Relaxed structures from a DFT study of the aqueous cleavage of the Si-O bond of Si(CH3)2(CH2OC(O)(C(CH3)(=CH2)))-OCH3 by acid hydrolysis with H3O⁺; 3 further explicit waters

They can include metastable forms and fragments. Learned potentials proposed many of the starting structures.

The reactants' complex (8 C, 25 H, 7 O and 1 Si atoms, charge +1, singlet), relaxed in B3LYP-D4 in a continuum of water:
41
pbc="F F F"
C -1.633 -2.998 -1.837
C -0.689 -2.821 -0.898
C -0.43 -3.793 0.221
C 0.162 -1.599 -0.979
O -0.076 -0.628 -1.7
O 1.212 -1.665 -0.178
C 2.133 -0.547 -0.059
Si 1.713 0.536 1.44
C 2.801 2.035 1.388
C 1.83 -0.472 2.993
O 0.133 1.092 1.261
C -1.054 0.441 1.74
O 0.783 1.917 -2.397
O -2.857 2.73 -0.85
O -2.683 0.354 -2.09
O -0.378 2.999 -0.384
H -1.779 -2.279 -2.646
H -2.275 -3.883 -1.82
H -1.154 -4.618 0.186
H -0.508 -3.295 1.201
H 0.585 -4.214 0.156
H 2.157 0.022 -0.998
H 3.122 -1.007 0.085
H 2.612 2.687 2.256
H 3.863 1.738 1.404
H 2.623 2.617 0.469
H 1.548 0.125 3.875
H 2.865 -0.824 3.131
H 1.173 -1.355 2.948
H -1.105 -0.6 1.39
H -1.92 0.992 1.35
H -1.079 0.455 2.84
H -0.176 2.287 0.32
H 0.385 2.124 -3.257
H 0.554 0.977 -2.218
H -3.204 3.376 -1.484
H -2.864 1.852 -1.324
H -3.288 -0.33 -1.767
H -1.786 -0.026 -1.965
H -1.398 2.948 -0.568
H 0.084 2.649 -1.233

The products' complex (8 C, 25 H, 7 O and 1 Si atoms, charge +1, singlet), relaxed in B3LYP-D4 in a continuum of water:
41
pbc="F F F"
C 0.592 -1.858 2.975
C 1.313 -1.132 2.104
C 2.27 -0.047 2.513
C 1.151 -1.424 0.65
O 0.354 -2.23 0.175
O 1.975 -0.71 -0.106
C 1.87 -0.785 -1.554
Si 0.776 0.63 -2.194
C 0.41 0.343 -3.991
C 1.589 2.254 -1.816
O -0.742 1.303 1.111
C -0.965 2.724 1.266
O -2.437 -0.124 2.272
O -2.629 -1.067 -1.699
O -0.643 0.624 -1.299
O -2.296 -2.322 0.723
H 0.672 -1.678 4.05
H -0.089 -2.642 2.638
H 2 0.915 2.049
H 2.266 0.075 3.605
H 3.297 -0.28 2.19
H 2.899 -0.672 -1.926
H 1.501 -1.776 -1.851
H 1.348 0.291 -4.569
H -0.201 1.163 -4.402
H -0.135 -0.604 -4.136
H 0.957 3.095 -2.143
H 2.56 2.33 -2.332
H 1.767 2.358 -0.734
H -1.932 3.005 0.826
H -0.145 3.242 0.756
H -0.948 2.946 2.339
H -3.326 0.259 2.212
H -2.472 -0.974 1.755
H -0.703 1.016 0.108
H -2.615 -1.62 -0.881
H -2.48 -1.687 -2.429
H -1.471 0.717 1.6
H -1.37 -0.04 -1.497
H -1.319 -2.435 0.638
H -2.649 -3.18 1.005

An intermediate (8 C, 25 H, 7 O and 1 Si atoms, charge +1, singlet), relaxed in B3LYP-D4 in a continuum of water:
41
pbc="F F F"
C 3.741 1.046 0.108
C 2.88 0.165 -0.429
C 3.252 -1.242 -0.808
C 1.48 0.616 -0.667
O 1.019 1.698 -0.297
O 0.761 -0.282 -1.32
C -0.623 0.002 -1.636
Si -1.862 -0.261 -0.199
C -1.848 0.734 1.379
C -3.354 -1.31 -0.582
O -0.836 -1.666 0.55
C -0.515 -2.908 -0.11
O 1.018 -1.098 2.202
O -2.876 1.355 -1.135
O 1.275 1.598 2.532
O -1.164 3.394 -0.891
H 3.431 2.062 0.362
H 4.779 0.766 0.3
H 4.303 -1.441 -0.557
H 3.111 -1.414 -1.887
H 2.618 -1.975 -0.284
H -0.683 1.002 -2.079
H -0.872 -0.725 -2.422
H -1.403 0.191 2.223
H -1.306 1.681 1.249
H -2.889 0.981 1.641
H -4.278 -0.737 -0.406
H -3.355 -1.628 -1.637
H -3.387 -2.211 0.049
H -0.158 -3.615 0.649
H -1.429 -3.297 -0.575
H 0.259 -2.745 -0.872
H 1.872 -1.422 1.874
H 1.142 -0.123 2.343
H -0.08 -1.401 1.2
H -3.744 1.564 -0.752
H -2.335 2.196 -1.084
H 1.232 1.856 1.589
H 2.168 1.847 2.816
H -0.987 3.885 -1.708
H -0.355 2.862 -0.73

A reactant or product on its own (8 C, 16 H, 3 O and 1 Si atoms, singlet), relaxed in B3LYP-D4 in a continuum of water:
28
pbc="F F F"
C -2.477 1.281 2.018
C -2.303 -0.032 1.788
C -2.76 -1.109 2.733
C -1.607 -0.509 0.555
O -1.348 -1.688 0.354
O -1.301 0.46 -0.305
C -0.501 0.158 -1.48
Si 1.333 0.512 -1.142
C 2.275 0.177 -2.71
C 1.517 2.249 -0.513
O 1.848 -0.477 0.097
C 2.083 -1.876 -0.036
H -2.124 2.04 1.318
H -2.977 1.623 2.928
H -3.459 -1.801 2.236
H -1.907 -1.714 3.082
H -3.26 -0.67 3.607
H -0.875 0.83 -2.266
H -0.684 -0.878 -1.801
H 2.138 -0.863 -3.049
H 1.928 0.846 -3.515
H 3.354 0.351 -2.563
H 0.952 2.392 0.422
H 1.134 2.966 -1.258
H 2.575 2.487 -0.319
H 2.969 -2.069 -0.665
H 2.261 -2.296 0.964
H 1.216 -2.391 -0.482
